Relaxed structures: P63/mmc WB2(0001) on P63/mmc Mg(0001)

1 cell of WB2(0001) on 1 of Mg(0001), with [2-1-10] along [11-20]; the film is strained by +4.5% and +4.5% in the plane and −2.2% along its normal. The learned potential PET-MAD placed the film on the substrate, for up to three pairs of terminations. DFT then relaxed up to 6 Å on each side of the interface, with the rest of the substrate held and the rest of the film rigid, and the same atoms of each slab alone.

The interface (8 B, 5 Mg and 4 W atoms), relaxed in r2SCAN+rVV10:
17
Lattice="3.1418 0 0 -1.5709 2.7208 0 0 0 38.4" pbc="T T F"
Mg 1.571 0.907 6.827
Mg 0.001 1.813 9.443
Mg 1.571 0.907 12.04
Mg 0 1.821 14.611
Mg 1.573 0.918 17.197
W 0.002 1.827 19.52
B -0.008 0.019 20.982
B 0 1.828 21.642
W -0.01 0.02 23.249
B 1.568 0.923 24.766
B -0.003 1.83 24.766
W -0.003 0.016 26.289
B -0.003 1.827 27.846
B -0.001 0.016 28.496
W 0.002 1.831 30.068
B -0.001 0.014 31.581
B 1.572 0.921 31.564

The strained slab of P63/mmc WB2(0001) alone (8 B and 4 W atoms), relaxed in r2SCAN+rVV10:
12
Lattice="3.1418 0 0 -1.5709 2.7208 0 0 0 25.6" pbc="T T F"
W 0.007 1.827 6.771
B 0 0.017 8.217
B 0 1.831 8.87
W -0.006 0.021 10.478
B 1.568 0.926 11.994
B -0.003 1.832 11.995
W -0.002 0.019 13.517
B -0.002 1.83 15.075
B -0.001 0.018 15.724
W 0.003 1.834 17.296
B 0 0.017 18.809
B 1.572 0.924 18.792

The interface (8 B, 5 Mg and 4 W atoms), relaxed in r2SCAN+rVV10:
17
Lattice="3.1418 0 0 -1.5709 2.7208 0 0 0 38.4" pbc="T T F"
Mg 1.571 0.907 7.156
Mg 0.001 1.813 9.773
Mg 1.571 0.907 12.37
Mg 0.015 1.816 14.896
Mg 1.598 0.917 17.451
B 0.029 0.012 19.243
B 0.031 1.825 19.255
W 1.608 0.915 20.826
B 0.033 0.011 22.354
B 1.605 0.917 23.015
W 0.027 0.015 24.581
B 1.597 0.921 26.104
B 0.026 1.829 26.104
W 0.026 0.013 27.609
B 1.598 0.922 29.207
B 0.028 0.015 29.87
W 1.599 0.923 31.309

The strained slab of P63/mmc WB2(0001) alone (8 B and 4 W atoms), relaxed in r2SCAN+rVV10:
12
Lattice="3.1418 0 0 -1.5709 2.7208 0 0 0 25.6" pbc="T T F"
B 0.023 0.022 6.77
B 0.022 1.836 6.767
W 1.587 0.932 8.317
B 0.018 0.025 9.869
B 1.593 0.929 10.5
W 0.021 0.023 12.082
B 1.591 0.93 13.605
B 0.02 1.837 13.605
W 0.02 0.021 15.11
B 1.592 0.93 16.708
B 0.023 0.024 17.372
W 1.593 0.931 18.81
